Relaxed structures from a DFT study of W substituting for Si at the coincidence interface of tetragonal WSi2(110) with Ta-terminated WC-type TaN(0001)

They can include metastable forms and reference structures, such as a clean host or a free molecule. Learned potentials proposed many of the starting structures, and made any amorphous part.

A periodic cell (N27Si47Ta36W25), relaxed in r2SCAN with the first 30 atoms held:
135
Lattice="9.0291 0 0 4.4596 7.8509 0 -0.1231 0.2119 24.719" pbc="T T T"
Si 3.441 1.453 0.026
Si 12.507 6.702 0.018
N 5.983 5.327 20.612
N 1.55 2.692 20.703
N 4.555 2.67 20.68
N 7.56 2.696 20.681
N 3.017 5.288 20.718
N 9.033 5.284 20.68
N 4.517 7.924 20.723
N 7.547 7.917 20.694
N 10.522 7.92 20.73
Ta 7.423 4.5 22.035
Ta 6.108 1.781 22.132
Ta 4.52 4.399 22.071
Ta 9.045 6.99 22.148
Ta 6.052 7.072 22.096
Ta 3.102 1.817 22.225
Ta 9.1 1.89 22.154
Ta 10.508 4.349 22.18
Ta 12.052 7.009 22.234
Si 5.632 5.585 24.294
Si 10.167 2.918 24.442
Si 5.564 3.06 24.399
Si 10.132 5.704 24.447
Si 7.736 6.951 24.427
W 5.571 0.404 24.542
Si 7.836 1.638 24.463
W 3.317 4.338 24.533
W 1.064 0.369 24.561
W 7.966 4.25 24.55
Si 6.871 3.452 2.02
Si 4.598 4.756 2.038
Si 9.108 4.75 2.047
Si 2.333 0.816 2.12
Si 6.865 0.836 2.056
W 9.126 2.13 2.088
W 4.616 2.155 2.076
Si 2.339 3.454 2.054
W 6.846 6.058 2.06
W 11.341 6.063 2.091
Si 4.591 7.378 2.119
Si 9.084 7.374 2.054
W 5.76 0.185 4.336
Si 3.506 1.498 4.345
Si 8.013 1.501 4.335
Si 5.741 2.796 4.341
Si 10.238 2.791 4.337
W 3.474 4.106 4.333
W 7.986 4.111 4.343
Si 5.734 5.414 4.314
Si 7.966 6.718 4.293
Si 12.471 6.72 4.345
W 1.243 0.176 4.358
Si 10.243 5.418 4.352
Si 2.367 0.844 6.623
Si 6.895 0.837 6.603
W 4.625 2.135 6.606
W 9.134 2.15 6.622
Si 2.361 3.455 6.598
Si 6.872 3.467 6.627
Si 4.568 4.757 6.561
Si 9.136 4.751 6.603
W 6.876 6.095 6.556
W 11.367 6.08 6.609
Si 4.59 7.384 6.639
Si 9.129 7.392 6.596
W 5.819 5.306 8.837
Si 7.992 6.734 8.837
W 1.268 0.196 8.878
W 5.788 0.169 8.872
Si 3.506 1.481 8.9
Si 8.04 1.48 8.942
Si 5.755 2.701 8.93
Si 10.294 2.781 8.904
W 3.492 4.088 8.89
W 8.067 4.089 8.867
Si 10.277 5.415 8.903
Si 12.508 6.729 8.948
Si 9.072 7.38 10.946
Si 4.575 4.85 11.003
W 4.617 2.082 11.149
W 9.163 2.288 11.11
W 6.824 6.077 11.114
W 11.359 6.066 11.164
Si 2.337 0.755 11.253
Si 2.454 3.448 11.265
Si 6.787 3.423 11.257
Si 9.077 4.855 11.255
Si 6.936 0.798 11.358
Si 4.55 7.477 11.469
Ta 2.971 1.849 13.54
Ta 4.475 4.438 13.479
Ta 7.6 4.398 13.528
Ta 10.437 4.413 13.512
Ta 9.048 7.06 13.468
Ta 9.003 1.661 13.639
Ta 6.002 1.853 13.601
Ta 6.046 7.042 13.602
Ta 11.971 7.034 13.643
N 1.486 2.67 15.005
N 4.51 2.669 14.979
N 7.538 2.669 15.02
N 2.989 5.288 14.988
N 6.011 5.291 14.973
N 9.034 5.3 14.986
N 7.504 7.934 14.996
N 10.491 7.918 15.024
N 4.487 7.861 15.074
Ta 3.023 1.807 16.415
Ta 6.039 1.806 16.428
Ta 9.046 1.797 16.445
Ta 4.512 4.419 16.392
Ta 7.523 4.421 16.396
Ta 10.534 4.415 16.406
Ta 6.006 7.032 16.428
Ta 9.011 7.044 16.404
Ta 12.021 7.03 16.451
N 4.527 2.677 17.843
N 7.543 2.679 17.85
N 6.015 5.291 17.825
N 9.031 5.3 17.833
N 7.515 7.918 17.847
N 1.528 2.678 17.86
N 3.006 5.293 17.85
N 4.492 7.91 17.871
N 10.513 7.909 17.861
Ta 7.529 4.428 19.245
Ta 3.047 1.807 19.293
Ta 6.055 1.809 19.28
Ta 9.06 1.808 19.297
Ta 4.518 4.428 19.25
Ta 10.544 4.428 19.288
Ta 6.009 7.05 19.266
Ta 9.025 7.038 19.279
Ta 12.031 7.043 19.312

A slab (N27Si47Ta36W25), relaxed in r2SCAN with the first 30 atoms held:
135
Lattice="9.0291 0 0 4.4596 7.8509 0 0 0 35.37" pbc="T T F"
N 3.087 0.066 13.647
N 4.555 2.67 13.633
N 7.56 2.696 13.634
N 5.983 5.327 13.565
N 9.033 5.284 13.633
N 0.057 0.073 13.676
N 6.062 0.069 13.683
N 1.55 2.692 13.656
N 3.017 5.288 13.671
Ta 4.52 4.399 15.024
Ta 7.423 4.5 14.988
Ta 6.052 7.072 15.049
Ta 6.108 1.781 15.085
Ta 9.1 1.89 15.107
Ta 10.508 4.349 15.133
Ta 9.045 6.99 15.101
Ta 3.102 1.817 15.178
Ta 12.052 7.009 15.187
Si 5.632 5.585 17.247
Si 7.836 1.638 17.416
Si 10.167 2.918 17.395
Si 5.564 3.06 17.352
Si 10.132 5.704 17.4
Si 7.736 6.951 17.38
W 1.064 0.369 17.514
W 5.571 0.404 17.495
W 7.966 4.25 17.503
W 3.317 4.338 17.486
Si 3.318 1.665 17.698
Si 12.384 6.914 17.69
Ta 3.048 1.815 6.507
Ta 6.058 1.813 6.505
Ta 9.068 1.814 6.508
Ta 4.533 4.432 6.502
Ta 7.545 4.431 6.5
Ta 10.555 4.431 6.508
Ta 6.021 7.05 6.503
Ta 9.032 7.049 6.506
Ta 12.04 7.049 6.509
N 0.047 0.07 7.974
N 3.06 0.07 7.971
N 6.07 0.068 7.974
N 1.536 2.686 7.975
N 4.545 2.684 7.97
N 7.556 2.684 7.97
N 3.02 5.305 7.973
N 6.031 5.304 7.964
N 9.044 5.304 7.97
Ta 7.542 4.43 9.348
Ta 3.046 1.812 9.363
Ta 6.055 1.812 9.359
Ta 9.066 1.813 9.363
Ta 4.53 4.43 9.351
Ta 10.552 4.43 9.363
Ta 6.019 7.049 9.354
Ta 9.03 7.048 9.361
Ta 12.037 7.048 9.368
N 0.042 0.069 10.807
N 3.061 0.074 10.802
N 6.072 0.065 10.808
N 1.539 2.682 10.812
N 4.541 2.679 10.798
N 7.556 2.681 10.795
N 3.016 5.309 10.805
N 6.028 5.305 10.781
N 9.045 5.303 10.796
Ta 3.053 1.81 12.245
Ta 6.063 1.812 12.227
Ta 9.066 1.81 12.241
Ta 4.524 4.433 12.204
Ta 7.535 4.431 12.198
Ta 10.55 4.431 12.241
Ta 9.032 7.042 12.232
Ta 6.013 7.054 12.212
Ta 12.038 7.048 12.255
Si 6.729 1.041 19.738
W 4.482 2.36 19.75
Si 2.206 3.66 19.737
Si 6.735 3.658 19.701
Si 4.465 4.963 19.726
Si 8.973 4.958 19.728
W 6.71 6.263 19.736
Si 8.944 7.577 19.74
Si 2.201 1.023 19.799
W 8.991 2.335 19.753
W 11.205 6.27 19.761
Si 4.454 7.582 19.798
W 1.099 0.378 22.024
W 5.61 0.385 22.014
Si 3.358 1.699 22.028
Si 7.867 1.698 22.014
Si 5.594 2.998 22.03
Si 10.099 2.997 22.019
W 3.333 4.309 22.011
W 7.843 4.307 22.011
Si 5.589 5.616 22.016
Si 10.094 5.618 22.035
Si 7.815 6.913 22.013
Si 12.33 6.92 22.03
Si 2.213 1.03 24.289
Si 6.731 1.035 24.292
W 4.467 2.344 24.285
W 8.988 2.337 24.277
Si 2.205 3.659 24.299
Si 6.721 3.655 24.292
Si 4.448 4.958 24.291
Si 8.957 4.956 24.289
W 6.695 6.277 24.277
W 11.214 6.27 24.275
Si 4.438 7.581 24.313
Si 8.952 7.577 24.298
W 5.604 0.38 26.53
W 3.322 4.301 26.53
W 7.841 4.307 26.514
W 1.081 0.373 26.58
Si 3.341 1.688 26.592
Si 7.852 1.697 26.6
Si 5.583 2.993 26.576
Si 10.101 3 26.579
Si 5.577 5.606 26.6
Si 10.091 5.617 26.553
Si 7.82 6.918 26.579
Si 12.328 6.919 26.593
W 4.461 2.34 28.709
W 8.975 2.349 28.731
W 6.698 6.261 28.731
W 11.215 6.271 28.706
Si 6.726 3.659 28.828
Si 8.935 4.944 28.811
Si 2.235 3.657 28.86
Si 8.966 7.605 28.861
Si 2.204 1.027 29.028
Si 6.692 1.02 28.98
Si 4.414 4.932 28.98
W 4.446 7.587 28.963

A slab (N27Si47Ta36W25), relaxed in r2SCAN with the first 30 atoms held:
135
Lattice="9.0291 0 0 4.4596 7.8509 0 0 0 35.37" pbc="T T F"
N 3.087 0.066 13.647
N 4.555 2.67 13.633
N 7.56 2.696 13.634
N 5.983 5.327 13.565
N 9.033 5.284 13.633
N 0.057 0.073 13.676
N 6.062 0.069 13.683
N 1.55 2.692 13.656
N 3.017 5.288 13.671
Ta 4.52 4.399 15.024
Ta 7.423 4.5 14.988
Ta 6.052 7.072 15.049
Ta 6.108 1.781 15.085
Ta 9.1 1.89 15.107
Ta 10.508 4.349 15.133
Ta 9.045 6.99 15.101
Ta 3.102 1.817 15.178
Ta 12.052 7.009 15.187
Si 5.632 5.585 17.247
Si 7.836 1.638 17.416
Si 10.167 2.918 17.395
Si 5.564 3.06 17.352
Si 10.132 5.704 17.4
Si 7.736 6.951 17.38
W 1.064 0.369 17.514
W 5.571 0.404 17.495
W 7.966 4.25 17.503
W 3.317 4.338 17.486
Si 3.318 1.665 17.698
Si 12.384 6.914 17.69
W 0.065 0.087 4.611
Ta 3.047 1.814 6.493
Ta 6.052 1.816 6.492
Ta 9.067 1.817 6.501
Ta 4.532 4.426 6.489
Ta 7.533 4.425 6.493
Ta 10.567 4.426 6.5
Ta 6.02 7.049 6.495
Ta 9.032 7.063 6.499
Ta 12.042 7.05 6.496
N 4.545 2.684 7.942
N 0.046 0.07 7.981
N 3.084 0.098 7.977
N 6.044 0.097 7.978
N 1.573 2.693 7.981
N 7.517 2.693 7.975
N 3.032 5.268 7.977
N 6.02 5.266 7.969
N 9.044 5.304 7.962
Ta 4.531 4.428 9.349
Ta 7.541 4.429 9.348
Ta 3.048 1.813 9.36
Ta 6.054 1.813 9.357
Ta 9.066 1.814 9.367
Ta 10.554 4.429 9.362
Ta 6.019 7.049 9.357
Ta 9.029 7.05 9.36
Ta 12.037 7.048 9.369
N 0.042 0.069 10.806
N 3.061 0.074 10.804
N 6.073 0.065 10.81
N 1.539 2.682 10.814
N 4.541 2.679 10.797
N 7.556 2.681 10.798
N 3.016 5.309 10.807
N 6.028 5.305 10.783
N 9.045 5.303 10.799
Ta 3.053 1.81 12.243
Ta 6.063 1.811 12.226
Ta 9.066 1.811 12.238
Ta 4.524 4.433 12.203
Ta 7.535 4.432 12.197
Ta 10.55 4.432 12.24
Ta 9.033 7.041 12.231
Ta 6.014 7.054 12.21
Ta 12.038 7.048 12.253
Si 6.732 1.042 19.738
W 4.485 2.361 19.748
Si 2.208 3.66 19.739
Si 6.737 3.659 19.701
Si 4.468 4.964 19.726
Si 8.976 4.958 19.729
W 6.712 6.264 19.735
Si 8.946 7.577 19.742
Si 2.204 1.024 19.798
W 8.993 2.334 19.752
W 11.206 6.27 19.76
Si 4.455 7.582 19.8
W 1.103 0.379 22.025
W 5.614 0.383 22.012
Si 3.361 1.698 22.026
Si 7.871 1.699 22.016
Si 5.602 3.001 22.029
Si 10.104 2.998 22.019
W 3.335 4.312 22.009
W 7.849 4.309 22.007
Si 5.593 5.616 22.018
Si 10.098 5.618 22.039
Si 7.82 6.914 22.013
Si 12.333 6.92 22.033
Si 2.22 1.032 24.309
Si 6.743 1.037 24.299
W 4.48 2.348 24.264
W 8.985 2.352 24.273
Si 2.211 3.656 24.292
Si 6.732 3.658 24.293
Si 4.458 4.964 24.298
Si 8.967 4.959 24.301
W 6.709 6.263 24.273
W 11.224 6.273 24.288
Si 4.442 7.58 24.3
Si 8.955 7.58 24.292
W 1.128 0.397 26.485
W 5.613 0.388 26.518
W 3.336 4.301 26.518
W 7.85 4.309 26.532
Si 3.346 1.688 26.56
Si 7.888 1.662 26.613
Si 5.606 3.003 26.558
Si 10.105 2.993 26.589
Si 5.567 5.65 26.613
Si 10.111 5.626 26.594
Si 7.819 6.92 26.589
Si 12.358 6.933 26.622
W 4.458 2.335 28.665
W 8.971 2.346 28.736
W 6.696 6.254 28.736
W 11.233 6.279 28.728
Si 2.176 1.007 28.841
Si 2.254 3.645 28.84
Si 6.705 3.643 28.838
Si 8.949 4.949 28.832
Si 8.968 7.622 28.84
Si 6.673 1.051 28.871
Si 4.436 4.895 28.871
